Relaxed crystal structures

TaSe3 (P21/m), relaxed in r2SCAN+D4:
{"group": "P2_1/m", "cell": {"a": 9.952, "b": 3.516, "c": 10.57, "beta": 107.06}, "sites": [["Ta", "2e", 0.0476, 0.25, 0.3299], ["Ta", "2e", 0.374, 0.25, 0.8079], ["Se", "2e", 0.1185, 0.25, 0.6013], ["Se", "2e", 0.4266, 0.25, 0.0845], ["Se", "2e", 0.5808, 0.25, 0.3612], ["Se", "2e", 0.7437, 0.25, 0.6106], ["Se", "2e", 0.7978, 0.25, 0.1323], ["Se", "2e", 0.9227, 0.25, 0.8421]]}

TaSe2 (P63/mmc), relaxed in r2SCAN+D4:
{"group": "P6_3/mmc", "cell": {"a": 3.462, "c": 13.075}, "sites": [["Ta", "2b", 0, 0, 0.25], ["Se", "4f", "1/3", "2/3", 0.1228]]}

TaSe2 (P-62c), relaxed in r2SCAN+D4:
{"group": "P-62c", "cell": {"a": 9.154, "c": 13.613}, "sites": [["Ta", "2b", 0, 0, 0.25], ["Ta", "6h", 0.1424, 0.4293, 0.25], ["Ta", "6h", 0.8577, 0.5715, 0.25], ["Se", "4f", "1/3", "2/3", 0.1273], ["Se", "12i", 0.4764, 0.096, 0.1276], ["Se", "12i", 0.1898, 0.2389, 0.1282]]}

TaSe2 (Ama2), relaxed in r2SCAN+D4:
{"group": "Ama2", "cell": {"a": 13.637, "b": 21.611, "c": 12.446}, "sites": [["Ta", "4b", 0.25, 0.0054, 0], ["Ta", "4b", 0.25, 0.0439, 0.2704], ["Ta", "4b", 0.25, 0.082, 0.5411], ["Ta", "4b", 0.25, 0.1206, 0.809], ["Ta", "4b", 0.25, 0.1599, 0.0788], ["Ta", "4b", 0.25, 0.1976, 0.3463], ["Ta", "4b", 0.25, 0.2363, 0.6166], ["Ta", "4b", 0.25, 0.2743, 0.8862], ["Ta", "4b", 0.25, 0.3126, 0.1546], ["Ta", "4b", 0.25, 0.3521, 0.4256], ["Ta", "4b", 0.25, 0.3899, 0.6947], ["Ta", "4b", 0.25, 0.4283, 0.9633], ["Ta", "4b", 0.25, 0.4668, 0.2319], ["Se", "8c", 0.1274, 0.0566, 0.6944], ["Se", "8c", 0.1273, 0.1337, 0.2318], ["Se", "8c", 0.1268, 0.2491, 0.0399], ["Se", "8c", 0.1272, 0.4416, 0.3857], ["Se", "8c", 0.1285, 0.0187, 0.4248], ["Se", "8c", 0.1283, 0.0956, 0.9637], ["Se", "8c", 0.128, 0.1719, 0.5013], ["Se", "8c", 0.1284, 0.2106, 0.7703], ["Se", "8c", 0.1276, 0.3259, 0.5788], ["Se", "8c", 0.1276, 0.3645, 0.8484], ["Se", "8c", 0.128, 0.4027, 0.1169], ["Se", "8c", 0.129, 0.2877, 0.3098], ["Se", "8c", 0.1286, 0.4794, 0.6551]]}

Ta2Se (P4/ncc), relaxed in r2SCAN+D4:
{"group": "P4/ncc", "origin": 2, "cell": {"a": 7.529, "c": 20.992}, "sites": [["Ta", "4c", 0.25, 0.25, 0.0369], ["Ta", "16g", 0.45, 0.6501, 0.0363], ["Ta", "4c", 0.25, 0.25, 0.8869], ["Ta", "16g", 0.4508, 0.6502, 0.8861], ["Se", "4c", 0.25, 0.25, 0.1738], ["Se", "16g", 0.4503, 0.651, 0.1717]]}

TaSe2 (Ama2), relaxed in r2SCAN+rVV10:
{"group": "Ama2", "cell": {"a": 13.468, "b": 15.798, "c": 9.146}, "sites": [["Ta", "4b", 0.25, 0.0118, 0], ["Ta", "4b", 0.25, 0.0813, 0.3568], ["Ta", "4b", 0.25, 0.1526, 0.7143], ["Ta", "4b", 0.25, 0.2248, 0.0726], ["Ta", "4b", 0.25, 0.298, 0.429], ["Ta", "4b", 0.25, 0.3685, 0.7856], ["Ta", "4b", 0.25, 0.4399, 0.1396], ["Se", "8c", 0.1258, 0.0586, 0.5711], ["Se", "8c", 0.1259, 0.1309, 0.9297], ["Se", "8c", 0.1263, 0.2725, 0.6425], ["Se", "8c", 0.1258, 0.3437, 0.9999], ["Se", "8c", 0.1265, 0.2012, 0.2874], ["Se", "8c", 0.127, 0.4166, 0.355], ["Se", "8c", 0.1269, 0.4864, 0.713]]}

TaSe2 (R3m), relaxed in r2SCAN+D4:
{"group": "R3m", "cell": {"a": 3.457, "c": 19.711}, "sites": [["Ta", "3a", 0, 0, 0], ["Se", "3a", 0, 0, 0.249], ["Se", "3a", 0, 0, 0.4179]]}
